Relaxed structures from a DFT study of these cases:
- a 2-atom Au cluster on Ta(110)
- a single Au adatom on Ta(110)
- a 3-atom Au cluster on Ta(110)
- a 4-atom Au cluster on Ta(110)
- a 5-atom Au cluster on Ta(110)
- a 6-atom Au cluster on Ta(110)

They can include metastable forms and reference structures, such as a clean host or a free molecule. Learned potentials proposed many of the starting structures, and made any amorphous part.

A slab (Au3Ta96), relaxed in PBEsol with the first 48 atoms held:
99
Lattice="11.3674 -8.038 0 7.5783 10.7173 0 0 0 25.4016" pbc="T T F"
Ta 7.579 -5.358 1.992
Ta 10.42 -5.358 1.992
Ta 3.789 -2.68 1.992
Ta 6.631 -2.68 1.992
Ta 9.473 -2.68 1.992
Ta 12.314 -2.68 1.992
Ta 0 0 1.992
Ta 2.842 0 1.992
Ta 5.684 0 1.992
Ta 8.526 0 1.992
Ta 11.367 0 1.992
Ta 14.209 0 1.992
Ta 1.895 2.68 1.992
Ta 4.737 2.68 1.992
Ta 7.579 2.68 1.992
Ta 10.42 2.68 1.992
Ta 13.262 2.68 1.992
Ta 16.104 2.68 1.992
Ta 3.789 5.358 1.992
Ta 6.631 5.358 1.992
Ta 9.473 5.358 1.992
Ta 12.314 5.358 1.992
Ta 5.684 8.038 1.992
Ta 8.526 8.038 1.992
Ta 9.473 -6.698 4.312
Ta 5.684 -4.019 4.312
Ta 8.526 -4.019 4.312
Ta 11.367 -4.019 4.312
Ta 1.895 -1.34 4.312
Ta 4.737 -1.34 4.312
Ta 7.579 -1.34 4.312
Ta 10.42 -1.34 4.312
Ta 13.262 -1.34 4.312
Ta 0.947 1.34 4.312
Ta 3.789 1.34 4.312
Ta 6.631 1.34 4.312
Ta 9.473 1.34 4.312
Ta 12.314 1.34 4.312
Ta 15.156 1.34 4.312
Ta 2.842 4.019 4.312
Ta 5.684 4.019 4.312
Ta 8.526 4.019 4.312
Ta 11.367 4.019 4.312
Ta 14.209 4.019 4.312
Ta 4.737 6.698 4.312
Ta 7.579 6.698 4.312
Ta 10.42 6.698 4.312
Ta 6.631 9.378 4.312
Ta 10.402 -5.372 6.584
Ta 13.248 -5.364 6.603
Ta 3.789 -2.678 6.612
Ta 6.63 -2.674 6.62
Ta 9.474 -2.676 6.63
Ta 0.002 -0.001 6.605
Ta 2.843 0.006 6.618
Ta 5.685 0.008 6.624
Ta 8.526 0.001 6.626
Ta 11.368 -0.005 6.629
Ta 14.223 0.006 6.602
Ta 4.736 2.684 6.628
Ta 7.578 2.678 6.626
Ta 10.419 2.672 6.624
Ta 13.261 2.673 6.618
Ta 16.102 2.68 6.605
Ta 6.63 5.355 6.63
Ta 9.475 5.354 6.62
Ta 12.316 5.358 6.612
Ta 15.152 5.36 6.608
Ta 8.531 8.037 6.608
Ta 5.703 8.052 6.584
Ta 12.318 -2.676 6.653
Ta 3.786 5.356 6.653
Ta 5.683 -4.019 8.839
Ta 8.494 -4.018 8.846
Ta 4.724 -1.341 8.831
Ta 7.57 -1.332 8.847
Ta 0.947 1.33 8.834
Ta 15.157 1.35 8.833
Ta 8.535 4.011 8.846
Ta 11.38 4.021 8.831
Ta 14.209 4.022 8.836
Ta 17.034 4.021 8.828
Ta 7.61 6.697 8.847
Ta 10.421 6.699 8.838
Ta 6.649 9.375 8.828
Ta 9.473 9.375 8.836
Ta 11.285 -4.074 8.854
Ta 14.143 -4.08 8.891
Ta 10.451 -1.357 8.9
Ta 13.329 -1.277 8.892
Ta 3.801 1.348 8.852
Ta 6.638 1.348 8.853
Ta 9.467 1.33 8.853
Ta 12.303 1.332 8.852
Ta 5.653 4.035 8.901
Ta 4.819 6.753 8.852
Au 12.159 -2.586 10.9
Au 3.946 5.272 10.9
Au 13.738 -2.65 13.007

A slab (Au4Ta96), relaxed in r2SCAN+rVV10 with the first 48 atoms held:
100
Lattice="11.4114 -8.0691 0 7.6076 10.7588 0 0 0 25.5" pbc="T T F"
Ta 7.608 -5.379 2
Ta 10.46 -5.379 2
Ta 3.804 -2.69 2
Ta 6.657 -2.69 2
Ta 9.51 -2.69 2
Ta 12.362 -2.69 2
Ta 0 0 2
Ta 2.853 0 2
Ta 5.706 0 2
Ta 8.559 0 2
Ta 11.411 0 2
Ta 14.264 0 2
Ta 1.902 2.69 2
Ta 4.755 2.69 2
Ta 7.608 2.69 2
Ta 10.46 2.69 2
Ta 13.313 2.69 2
Ta 16.166 2.69 2
Ta 3.804 5.379 2
Ta 6.657 5.379 2
Ta 9.51 5.379 2
Ta 12.362 5.379 2
Ta 5.706 8.069 2
Ta 8.559 8.069 2
Ta 9.51 -6.724 4.329
Ta 5.706 -4.035 4.329
Ta 8.559 -4.035 4.329
Ta 11.411 -4.035 4.329
Ta 1.902 -1.345 4.329
Ta 4.755 -1.345 4.329
Ta 7.608 -1.345 4.329
Ta 10.46 -1.345 4.329
Ta 13.313 -1.345 4.329
Ta 0.951 1.345 4.329
Ta 3.804 1.345 4.329
Ta 6.657 1.345 4.329
Ta 9.51 1.345 4.329
Ta 12.362 1.345 4.329
Ta 15.215 1.345 4.329
Ta 2.853 4.035 4.329
Ta 5.706 4.035 4.329
Ta 8.559 4.035 4.329
Ta 11.411 4.035 4.329
Ta 14.264 4.035 4.329
Ta 4.755 6.724 4.329
Ta 7.608 6.724 4.329
Ta 10.46 6.724 4.329
Ta 6.657 9.414 4.329
Ta 3.811 -2.681 6.648
Ta 9.529 -2.676 6.627
Ta 12.386 -2.68 6.619
Ta 2.833 -0.014 6.627
Ta 8.551 -0.008 6.648
Ta 11.406 -0.012 6.638
Ta 14.263 -0.008 6.629
Ta 17.118 0.008 6.629
Ta 10.449 2.683 6.634
Ta 13.286 2.666 6.597
Ta 16.14 2.678 6.612
Ta 18.995 2.68 6.619
Ta 3.83 5.391 6.612
Ta 6.684 5.403 6.597
Ta 9.521 5.386 6.634
Ta 8.564 8.081 6.638
Ta 7.612 -5.369 6.694
Ta 10.462 -5.375 6.708
Ta 6.664 -2.685 6.664
Ta 5.699 -0.004 6.664
Ta 1.9 2.685 6.708
Ta 4.75 2.679 6.694
Ta 7.602 2.683 6.655
Ta 12.368 5.387 6.655
Ta 12.222 -6.809 8.949
Ta 5.738 -4.047 8.935
Ta 8.667 -3.942 8.94
Ta 11.552 -3.949 8.949
Ta 4.763 -1.359 8.908
Ta 13.321 -1.351 8.884
Ta 1.905 -1.341 8.893
Ta 7.599 -1.331 8.908
Ta 10.457 -1.348 8.893
Ta 16.173 -1.333 8.874
Ta 3.696 1.252 8.94
Ta 9.501 1.335 8.875
Ta 12.356 1.341 8.863
Ta 15.208 1.333 8.874
Ta 6.624 1.358 8.935
Ta 18.06 1.351 8.884
Ta 14.147 3.937 8.884
Ta 8.594 4.036 8.88
Ta 11.376 4.034 8.88
Ta 16.973 3.956 8.932
Ta 2.998 4.113 8.932
Ta 5.824 4.132 8.884
Ta 7.614 6.729 8.863
Ta 10.47 6.734 8.875
Au 4.838 2.675 10.905
Au 15.133 5.394 10.905
Au 10.452 -5.371 10.966
Au 1.911 2.681 10.966

A slab (Au4Ta96), relaxed in r2SCAN+rVV10 with the first 48 atoms held:
100
Lattice="11.4114 -8.0691 0 7.6076 10.7588 0 0 0 25.5" pbc="T T F"
Ta 7.608 -5.379 2
Ta 10.46 -5.379 2
Ta 3.804 -2.69 2
Ta 6.657 -2.69 2
Ta 9.51 -2.69 2
Ta 12.362 -2.69 2
Ta 0 0 2
Ta 2.853 0 2
Ta 5.706 0 2
Ta 8.559 0 2
Ta 11.411 0 2
Ta 14.264 0 2
Ta 1.902 2.69 2
Ta 4.755 2.69 2
Ta 7.608 2.69 2
Ta 10.46 2.69 2
Ta 13.313 2.69 2
Ta 16.166 2.69 2
Ta 3.804 5.379 2
Ta 6.657 5.379 2
Ta 9.51 5.379 2
Ta 12.362 5.379 2
Ta 5.706 8.069 2
Ta 8.559 8.069 2
Ta 9.51 -6.724 4.329
Ta 5.706 -4.035 4.329
Ta 8.559 -4.035 4.329
Ta 11.411 -4.035 4.329
Ta 1.902 -1.345 4.329
Ta 4.755 -1.345 4.329
Ta 7.608 -1.345 4.329
Ta 10.46 -1.345 4.329
Ta 13.313 -1.345 4.329
Ta 0.951 1.345 4.329
Ta 3.804 1.345 4.329
Ta 6.657 1.345 4.329
Ta 9.51 1.345 4.329
Ta 12.362 1.345 4.329
Ta 15.215 1.345 4.329
Ta 2.853 4.035 4.329
Ta 5.706 4.035 4.329
Ta 8.559 4.035 4.329
Ta 11.411 4.035 4.329
Ta 14.264 4.035 4.329
Ta 4.755 6.724 4.329
Ta 7.608 6.724 4.329
Ta 10.46 6.724 4.329
Ta 6.657 9.414 4.329
Ta 7.609 -5.377 6.636
Ta 10.451 -5.398 6.62
Ta 3.807 -2.686 6.643
Ta 6.66 -2.685 6.647
Ta 2.854 0.001 6.649
Ta 14.278 0.015 6.62
Ta 10.457 2.685 6.647
Ta 13.311 2.688 6.636
Ta 16.164 2.691 6.623
Ta 6.657 5.378 6.649
Ta 9.508 5.376 6.643
Ta 12.363 5.379 6.637
Ta 5.723 8.083 6.605
Ta 8.565 8.064 6.63
Ta 7.6 10.738 6.605
Ta 13.301 -5.39 6.651
Ta 9.514 -2.687 6.655
Ta 12.366 -2.692 6.691
Ta 15.221 -2.674 6.651
Ta 5.708 0.007 6.652
Ta 8.559 0 6.652
Ta 11.41 -0.005 6.655
Ta 4.753 2.691 6.662
Ta 7.602 2.685 6.652
Ta 11.347 -4.118 8.919
Ta 8.544 -4.029 8.884
Ta 14.234 -4.014 8.926
Ta 10.495 -1.369 8.94
Ta 4.761 -1.344 8.881
Ta 7.611 -1.342 8.882
Ta 13.371 -1.256 8.919
Ta 0.906 1.247 8.887
Ta 3.789 1.348 8.932
Ta 6.652 1.348 8.895
Ta 9.508 1.341 8.882
Ta 12.352 1.356 8.884
Ta 15.213 1.368 8.871
Ta 5.698 4.048 8.932
Ta 8.56 4.029 8.881
Ta 11.418 4.036 8.869
Ta 14.263 4.036 8.868
Ta 17.095 4.03 8.871
Ta 7.642 6.723 8.884
Ta 10.463 6.723 8.872
Ta 13.314 6.718 8.869
Ta 4.832 6.799 8.888
Ta 6.672 9.404 8.866
Ta 9.523 9.382 8.884
Au 12.18 -2.561 10.956
Au 2.082 2.477 10.969
Au 4.066 5.279 10.969
Au 13.735 -3.66 12.88

A slab (Au4Ta96), relaxed in RPBE with the first 48 atoms held:
100
Lattice="11.5673 -8.1793 0 7.7115 10.9058 0 0 0 25.8483" pbc="T T F"
Ta 7.712 -5.453 2.027
Ta 10.603 -5.452 2.027
Ta 3.856 -2.727 2.027
Ta 6.748 -2.727 2.027
Ta 9.64 -2.727 2.027
Ta 12.531 -2.727 2.027
Ta 0 0 2.027
Ta 2.892 0 2.027
Ta 5.784 0 2.027
Ta 8.676 0 2.027
Ta 11.567 0 2.027
Ta 14.459 0 2.027
Ta 1.928 2.727 2.027
Ta 4.82 2.727 2.027
Ta 7.712 2.727 2.027
Ta 10.603 2.727 2.027
Ta 13.495 2.727 2.027
Ta 16.387 2.727 2.027
Ta 3.856 5.452 2.027
Ta 6.748 5.452 2.027
Ta 9.64 5.452 2.027
Ta 12.531 5.452 2.027
Ta 5.784 8.179 2.027
Ta 8.676 8.179 2.027
Ta 9.64 -6.816 4.388
Ta 5.784 -4.09 4.388
Ta 8.676 -4.09 4.388
Ta 11.567 -4.09 4.388
Ta 1.928 -1.363 4.388
Ta 4.82 -1.363 4.388
Ta 7.712 -1.363 4.388
Ta 10.603 -1.363 4.388
Ta 13.495 -1.363 4.388
Ta 0.964 1.363 4.388
Ta 3.856 1.363 4.388
Ta 6.748 1.363 4.388
Ta 9.64 1.363 4.388
Ta 12.531 1.363 4.388
Ta 15.423 1.363 4.388
Ta 2.892 4.09 4.388
Ta 5.784 4.09 4.388
Ta 8.676 4.09 4.388
Ta 11.567 4.09 4.388
Ta 14.459 4.09 4.388
Ta 4.82 6.816 4.388
Ta 7.712 6.816 4.388
Ta 10.603 6.816 4.388
Ta 6.748 9.542 4.388
Ta 3.86 -2.716 6.74
Ta 9.657 -2.72 6.722
Ta 12.554 -2.721 6.711
Ta 2.875 -0.006 6.722
Ta 8.671 -0.01 6.74
Ta 11.565 -0.013 6.73
Ta 14.459 -0.008 6.72
Ta 17.352 0.008 6.72
Ta 7.708 2.719 6.744
Ta 10.594 2.72 6.726
Ta 13.471 2.705 6.689
Ta 16.361 2.717 6.704
Ta 19.256 2.721 6.711
Ta 3.882 5.462 6.704
Ta 6.772 5.474 6.69
Ta 9.649 5.459 6.726
Ta 12.535 5.46 6.744
Ta 8.678 8.192 6.73
Ta 10.605 -5.45 6.798
Ta 7.717 -5.443 6.783
Ta 6.752 -2.722 6.752
Ta 5.78 -0.004 6.752
Ta 1.927 2.724 6.798
Ta 4.814 2.717 6.783
Ta 5.8 -4.09 9.039
Ta 4.824 -1.368 9.012
Ta 7.708 -1.359 9.012
Ta 10.603 -1.377 8.997
Ta 13.501 -1.374 8.988
Ta 1.929 -1.349 8.998
Ta 6.732 1.363 9.039
Ta 9.636 1.354 8.984
Ta 12.531 1.364 8.972
Ta 15.418 1.357 8.982
Ta 18.309 1.374 8.988
Ta 14.355 4.003 9.001
Ta 17.219 4.014 9.049
Ta 8.708 4.09 8.989
Ta 11.535 4.089 8.989
Ta 3.023 4.166 9.049
Ta 5.887 4.176 9.001
Ta 4.825 6.822 8.982
Ta 7.711 6.815 8.972
Ta 10.607 6.826 8.984
Ta 12.402 -6.891 9.065
Ta 8.772 -4.018 9.065
Ta 11.697 -4.015 9.065
Ta 3.759 1.291 9.064
Au 10.557 -5.423 11.14
Au 5.043 2.632 11.098
Au 1.975 2.696 11.139
Au 15.201 5.546 11.098

A slab (Au4Ta96), relaxed in PBEsol with the first 48 atoms held:
100
Lattice="11.3674 -8.038 0 7.5783 10.7173 0 0 0 25.4016" pbc="T T F"
Ta 7.579 -5.358 1.992
Ta 10.42 -5.358 1.992
Ta 3.789 -2.68 1.992
Ta 6.631 -2.68 1.992
Ta 9.473 -2.68 1.992
Ta 12.314 -2.68 1.992
Ta 0 0 1.992
Ta 2.842 0 1.992
Ta 5.684 0 1.992
Ta 8.526 0 1.992
Ta 11.367 0 1.992
Ta 14.209 0 1.992
Ta 1.895 2.68 1.992
Ta 4.737 2.68 1.992
Ta 7.579 2.68 1.992
Ta 10.42 2.68 1.992
Ta 13.262 2.68 1.992
Ta 16.104 2.68 1.992
Ta 3.789 5.358 1.992
Ta 6.631 5.358 1.992
Ta 9.473 5.358 1.992
Ta 12.314 5.358 1.992
Ta 5.684 8.038 1.992
Ta 8.526 8.038 1.992
Ta 9.473 -6.698 4.312
Ta 5.684 -4.019 4.312
Ta 8.526 -4.019 4.312
Ta 11.367 -4.019 4.312
Ta 1.895 -1.34 4.312
Ta 4.737 -1.34 4.312
Ta 7.579 -1.34 4.312
Ta 10.42 -1.34 4.312
Ta 13.262 -1.34 4.312
Ta 0.947 1.34 4.312
Ta 3.789 1.34 4.312
Ta 6.631 1.34 4.312
Ta 9.473 1.34 4.312
Ta 12.314 1.34 4.312
Ta 15.156 1.34 4.312
Ta 2.842 4.019 4.312
Ta 5.684 4.019 4.312
Ta 8.526 4.019 4.312
Ta 11.367 4.019 4.312
Ta 14.209 4.019 4.312
Ta 4.737 6.698 4.312
Ta 7.579 6.698 4.312
Ta 10.42 6.698 4.312
Ta 6.631 9.378 4.312
Ta 3.797 -2.671 6.622
Ta 6.638 -2.675 6.637
Ta 9.492 -2.666 6.6
Ta 12.339 -2.67 6.592
Ta 2.822 -0.013 6.6
Ta 5.677 -0.004 6.637
Ta 8.518 -0.008 6.622
Ta 11.362 -0.012 6.612
Ta 14.208 -0.008 6.602
Ta 17.052 0.008 6.602
Ta 7.573 2.672 6.628
Ta 10.409 2.672 6.607
Ta 13.235 2.656 6.57
Ta 16.078 2.668 6.585
Ta 18.922 2.67 6.592
Ta 3.815 5.37 6.585
Ta 6.658 5.382 6.57
Ta 9.484 5.366 6.608
Ta 12.32 5.366 6.628
Ta 8.531 8.05 6.612
Ta 10.422 -5.354 6.681
Ta 7.583 -5.348 6.667
Ta 1.893 2.675 6.681
Ta 4.732 2.669 6.667
Ta 13.27 -1.346 8.848
Ta 16.11 -1.327 8.838
Ta 9.464 1.33 8.838
Ta 12.309 1.336 8.827
Ta 15.149 1.328 8.838
Ta 17.991 1.346 8.848
Ta 14.092 3.922 8.847
Ta 8.561 4.02 8.844
Ta 11.332 4.018 8.843
Ta 5.801 4.116 8.847
Ta 7.584 6.703 8.827
Ta 10.429 6.708 8.838
Ta 12.175 -6.783 8.912
Ta 5.716 -4.032 8.898
Ta 8.633 -3.927 8.903
Ta 11.508 -3.934 8.912
Ta 4.745 -1.353 8.871
Ta 1.898 -1.336 8.856
Ta 7.57 -1.326 8.871
Ta 10.416 -1.343 8.856
Ta 3.682 1.247 8.903
Ta 6.599 1.352 8.898
Ta 16.907 3.941 8.895
Ta 2.986 4.097 8.895
Au 10.412 -5.351 10.921
Au 1.903 2.671 10.921
Au 4.819 2.665 10.861
Au 15.074 5.373 10.861

A slab (Au4Ta96), relaxed in RPBE with the first 48 atoms held:
100
Lattice="11.5673 -8.1793 0 7.7115 10.9058 0 0 0 25.8483" pbc="T T F"
Ta 7.712 -5.453 2.027
Ta 10.603 -5.452 2.027
Ta 3.856 -2.727 2.027
Ta 6.748 -2.727 2.027
Ta 9.64 -2.727 2.027
Ta 12.531 -2.727 2.027
Ta 0 0 2.027
Ta 2.892 0 2.027
Ta 5.784 0 2.027
Ta 8.676 0 2.027
Ta 11.567 0 2.027
Ta 14.459 0 2.027
Ta 1.928 2.727 2.027
Ta 4.82 2.727 2.027
Ta 7.712 2.727 2.027
Ta 10.603 2.727 2.027
Ta 13.495 2.727 2.027
Ta 16.387 2.727 2.027
Ta 3.856 5.452 2.027
Ta 6.748 5.452 2.027
Ta 9.64 5.452 2.027
Ta 12.531 5.452 2.027
Ta 5.784 8.179 2.027
Ta 8.676 8.179 2.027
Ta 9.64 -6.816 4.388
Ta 5.784 -4.09 4.388
Ta 8.676 -4.09 4.388
Ta 11.567 -4.09 4.388
Ta 1.928 -1.363 4.388
Ta 4.82 -1.363 4.388
Ta 7.712 -1.363 4.388
Ta 10.603 -1.363 4.388
Ta 13.495 -1.363 4.388
Ta 0.964 1.363 4.388
Ta 3.856 1.363 4.388
Ta 6.748 1.363 4.388
Ta 9.64 1.363 4.388
Ta 12.531 1.363 4.388
Ta 15.423 1.363 4.388
Ta 2.892 4.09 4.388
Ta 5.784 4.09 4.388
Ta 8.676 4.09 4.388
Ta 11.567 4.09 4.388
Ta 14.459 4.09 4.388
Ta 4.82 6.816 4.388
Ta 7.712 6.816 4.388
Ta 10.603 6.816 4.388
Ta 6.748 9.542 4.388
Ta 7.713 -5.451 6.729
Ta 10.596 -5.469 6.714
Ta 13.483 -5.461 6.747
Ta 3.857 -2.723 6.735
Ta 6.751 -2.723 6.739
Ta 9.644 -2.724 6.748
Ta 15.427 -2.712 6.747
Ta 2.892 0.002 6.741
Ta 5.784 0.006 6.744
Ta 8.676 0 6.744
Ta 11.566 -0.005 6.748
Ta 14.472 0.012 6.714
Ta 7.706 2.724 6.744
Ta 10.601 2.722 6.739
Ta 13.494 2.725 6.729
Ta 16.386 2.727 6.718
Ta 6.746 5.452 6.741
Ta 9.637 5.451 6.735
Ta 12.532 5.452 6.729
Ta 5.797 8.19 6.701
Ta 8.681 8.176 6.722
Ta 7.706 10.889 6.701
Ta 12.536 -2.73 6.784
Ta 4.817 2.729 6.755
Ta 11.504 -4.158 9.036
Ta 8.659 -4.088 8.992
Ta 4.825 -1.362 8.99
Ta 7.719 -1.361 8.991
Ta 13.539 -1.28 9.036
Ta 0.931 1.283 9.012
Ta 3.839 1.361 9.045
Ta 6.74 1.369 8.999
Ta 9.64 1.356 8.991
Ta 12.524 1.379 8.992
Ta 15.422 1.376 8.979
Ta 5.78 4.106 9.045
Ta 8.676 4.084 8.99
Ta 11.572 4.093 8.982
Ta 14.457 4.091 8.979
Ta 17.338 4.086 8.979
Ta 7.742 6.819 8.992
Ta 10.606 6.815 8.984
Ta 13.494 6.81 8.983
Ta 4.884 6.875 9.012
Ta 6.758 9.535 8.974
Ta 9.646 9.513 8.992
Ta 14.43 -4.069 9.052
Ta 10.632 -1.383 9.056
Au 12.321 -2.578 11.136
Au 2.17 2.498 11.155
Au 4.153 5.301 11.155
Au 13.919 -3.707 13.142

A slab (Au4Ta96), relaxed in PBEsol with the first 48 atoms held:
100
Lattice="11.3674 -8.038 0 7.5783 10.7173 0 0 0 25.4016" pbc="T T F"
Ta 7.579 -5.358 1.992
Ta 10.42 -5.358 1.992
Ta 3.789 -2.68 1.992
Ta 6.631 -2.68 1.992
Ta 9.473 -2.68 1.992
Ta 12.314 -2.68 1.992
Ta 0 0 1.992
Ta 2.842 0 1.992
Ta 5.684 0 1.992
Ta 8.526 0 1.992
Ta 11.367 0 1.992
Ta 14.209 0 1.992
Ta 1.895 2.68 1.992
Ta 4.737 2.68 1.992
Ta 7.579 2.68 1.992
Ta 10.42 2.68 1.992
Ta 13.262 2.68 1.992
Ta 16.104 2.68 1.992
Ta 3.789 5.358 1.992
Ta 6.631 5.358 1.992
Ta 9.473 5.358 1.992
Ta 12.314 5.358 1.992
Ta 5.684 8.038 1.992
Ta 8.526 8.038 1.992
Ta 9.473 -6.698 4.312
Ta 5.684 -4.019 4.312
Ta 8.526 -4.019 4.312
Ta 11.367 -4.019 4.312
Ta 1.895 -1.34 4.312
Ta 4.737 -1.34 4.312
Ta 7.579 -1.34 4.312
Ta 10.42 -1.34 4.312
Ta 13.262 -1.34 4.312
Ta 0.947 1.34 4.312
Ta 3.789 1.34 4.312
Ta 6.631 1.34 4.312
Ta 9.473 1.34 4.312
Ta 12.314 1.34 4.312
Ta 15.156 1.34 4.312
Ta 2.842 4.019 4.312
Ta 5.684 4.019 4.312
Ta 8.526 4.019 4.312
Ta 11.367 4.019 4.312
Ta 14.209 4.019 4.312
Ta 4.737 6.698 4.312
Ta 7.579 6.698 4.312
Ta 10.42 6.698 4.312
Ta 6.631 9.378 4.312
Ta 7.578 -5.355 6.611
Ta 10.411 -5.376 6.594
Ta 13.247 -5.37 6.62
Ta 3.792 -2.675 6.618
Ta 6.635 -2.674 6.622
Ta 9.478 -2.675 6.632
Ta 15.162 -2.661 6.62
Ta 2.845 0.003 6.622
Ta 5.685 0.006 6.628
Ta 8.526 0 6.628
Ta 11.365 -0.006 6.632
Ta 14.222 0.015 6.594
Ta 4.733 2.682 6.638
Ta 7.573 2.676 6.628
Ta 10.416 2.674 6.622
Ta 13.259 2.678 6.611
Ta 16.102 2.681 6.597
Ta 6.63 5.355 6.622
Ta 9.47 5.355 6.618
Ta 12.315 5.359 6.612
Ta 8.533 8.033 6.603
Ta 5.699 8.051 6.581
Ta 7.572 10.698 6.581
Ta 12.318 -2.682 6.663
Ta 8.511 -4.014 8.846
Ta 4.742 -1.335 8.844
Ta 7.588 -1.334 8.843
Ta 9.471 1.329 8.843
Ta 12.305 1.352 8.846
Ta 15.157 1.359 8.828
Ta 8.523 4.013 8.844
Ta 11.369 4.02 8.833
Ta 14.204 4.022 8.829
Ta 17.033 4.012 8.829
Ta 7.608 6.696 8.842
Ta 10.424 6.696 8.835
Ta 13.261 6.696 8.833
Ta 6.646 9.368 8.827
Ta 9.485 9.351 8.842
Ta 11.303 -4.102 8.885
Ta 14.175 -3.995 8.873
Ta 10.465 -1.372 8.914
Ta 13.319 -1.251 8.885
Ta 0.91 1.254 8.855
Ta 3.766 1.345 8.902
Ta 6.619 1.348 8.852
Ta 5.671 4.04 8.902
Ta 4.805 6.762 8.856
Au 12.174 -2.58 10.921
Au 2.058 2.519 10.934
Au 3.995 5.256 10.934
Au 13.68 -3.645 12.886

A slab (Au5Ta96), relaxed in r2SCAN+rVV10 with the first 48 atoms held:
101
Lattice="11.4114 -8.0691 0 7.6076 10.7588 0 0 0 25.5" pbc="T T F"
Ta 7.608 -5.379 2
Ta 10.46 -5.379 2
Ta 3.804 -2.69 2
Ta 6.657 -2.69 2
Ta 9.51 -2.69 2
Ta 12.362 -2.69 2
Ta 0 0 2
Ta 2.853 0 2
Ta 5.706 0 2
Ta 8.559 0 2
Ta 11.411 0 2
Ta 14.264 0 2
Ta 1.902 2.69 2
Ta 4.755 2.69 2
Ta 7.608 2.69 2
Ta 10.46 2.69 2
Ta 13.313 2.69 2
Ta 16.166 2.69 2
Ta 3.804 5.379 2
Ta 6.657 5.379 2
Ta 9.51 5.379 2
Ta 12.362 5.379 2
Ta 5.706 8.069 2
Ta 8.559 8.069 2
Ta 9.51 -6.724 4.329
Ta 5.706 -4.035 4.329
Ta 8.559 -4.035 4.329
Ta 11.411 -4.035 4.329
Ta 1.902 -1.345 4.329
Ta 4.755 -1.345 4.329
Ta 7.608 -1.345 4.329
Ta 10.46 -1.345 4.329
Ta 13.313 -1.345 4.329
Ta 0.951 1.345 4.329
Ta 3.804 1.345 4.329
Ta 6.657 1.345 4.329
Ta 9.51 1.345 4.329
Ta 12.362 1.345 4.329
Ta 15.215 1.345 4.329
Ta 2.853 4.035 4.329
Ta 5.706 4.035 4.329
Ta 8.559 4.035 4.329
Ta 11.411 4.035 4.329
Ta 14.264 4.035 4.329
Ta 4.755 6.724 4.329
Ta 7.608 6.724 4.329
Ta 10.46 6.724 4.329
Ta 6.657 9.414 4.329
Ta 10.459 -5.394 6.646
Ta 13.329 -5.342 6.599
Ta 3.804 -2.661 6.612
Ta 6.647 -2.697 6.63
Ta 9.494 -2.727 6.599
Ta 12.364 -2.675 6.646
Ta 2.858 0.031 6.61
Ta 5.706 0 6.63
Ta 8.554 -0.031 6.61
Ta 4.765 2.697 6.63
Ta 7.608 2.661 6.612
Ta 13.328 2.716 6.628
Ta 3.81 5.39 6.64
Ta 6.652 5.351 6.618
Ta 12.367 5.408 6.618
Ta 15.21 5.369 6.64
Ta 5.692 8.042 6.628
Ta 11.419 0.009 6.684
Ta 14.266 0.011 6.656
Ta 10.469 2.692 6.706
Ta 16.165 2.679 6.656
Ta 9.51 5.379 6.711
Ta 8.55 8.066 6.706
Ta 7.601 10.75 6.684
Ta 12.418 -6.588 8.88
Ta 8.55 -4.054 8.871
Ta 5.699 -4.03 8.886
Ta 11.412 -4.035 8.887
Ta 14.274 -4.016 8.871
Ta 10.406 -1.481 8.879
Ta 7.596 -1.354 8.869
Ta 4.75 -1.342 8.878
Ta 13.283 -1.309 8.928
Ta 16.151 -1.348 8.899
Ta 1.932 -1.182 8.93
Ta 9.481 1.182 8.93
Ta 6.662 1.342 8.878
Ta 15.216 1.345 8.918
Ta 3.816 1.353 8.868
Ta 12.412 1.476 8.935
Ta 8.529 3.857 8.944
Ta 5.714 4.03 8.886
Ta 14.28 4.038 8.9
Ta 17.148 3.998 8.927
Ta 11.45 4.197 8.94
Ta 7.57 6.561 8.94
Ta 10.491 6.902 8.945
Ta 6.608 9.282 8.935
Au 11.379 -8.003 10.903
Au 11.443 -0.065 10.902
Au 10.473 2.693 10.959
Au 9.509 5.38 10.963
Au 8.545 8.066 10.959
